Relaxed structures: PtO2 on CdPSe3

In the stack, the two sheets are strained by up to about 3% to share a cell.

The stack (Cd6O26P6Pt13Se18), relaxed in r2SCAN+rVV10:
69
Lattice="11.2695 0 0 5.6348 9.7597 0 0 0 22.473" pbc="T T F"
Se 1.928 1.012 6.997
Se 5.547 1.077 6.997
Se 9.429 1.164 6.996
Se 7.564 4.266 6.998
Se 11.183 4.33 6.998
Se 3.793 4.417 6.998
Se 13.197 7.52 6.997
Se 5.548 7.584 6.997
Se 9.428 7.67 6.998
P 3.757 0 7.644
P 9.392 3.252 7.644
P 15.026 6.508 7.643
Cd 7.514 0 8.717
Cd 1.878 3.252 8.716
Cd 7.513 6.507 8.715
Cd -0.001 0 8.831
Cd 5.635 3.252 8.828
Cd 11.27 6.507 8.83
P 9.394 3.251 9.906
P 15.025 6.51 9.905
P 9.39 9.758 9.906
Se 3.714 2.092 10.546
Se 7.598 2.168 10.542
Se 13.232 5.434 10.549
Se 5.587 5.496 10.54
Se 11.223 2.236 10.556
Se 9.356 5.34 10.552
Se 14.993 8.603 10.552
Se 7.6 8.684 10.559
Se 11.22 8.746 10.554
O 9.845 0.671 13.574
O 1.611 1.42 13.574
O 4.65 2.173 13.585
O 7.68 2.928 13.587
O 10.711 3.677 13.577
O 13.748 4.42 13.582
O 5.511 5.171 13.593
O 8.542 5.93 13.584
O 11.579 6.677 13.575
O 14.612 7.421 13.58
O 6.374 8.175 13.578
O 9.413 8.93 13.575
O 12.449 9.68 13.577
Pt 0.31 0.17 14.519
Pt 3.344 0.921 14.522
Pt 6.38 1.671 14.527
Pt 9.414 2.422 14.523
Pt 12.446 3.172 14.522
Pt 4.21 3.923 14.531
Pt 7.246 4.675 14.532
Pt 10.279 5.426 14.524
Pt 13.312 6.175 14.524
Pt 5.077 6.927 14.527
Pt 8.111 7.679 14.523
Pt 11.145 8.429 14.521
Pt 14.181 9.179 14.521
O 5.077 0.42 15.469
O 8.116 1.169 15.469
O 11.147 1.919 15.468
O 2.907 2.67 15.47
O 5.946 3.422 15.473
O 8.983 4.173 15.471
O 12.011 4.923 15.469
O 3.774 5.676 15.471
O 6.812 6.43 15.471
O 9.846 7.18 15.469
O 12.88 7.927 15.468
O 15.914 8.681 15.468
O 7.677 9.432 15.468
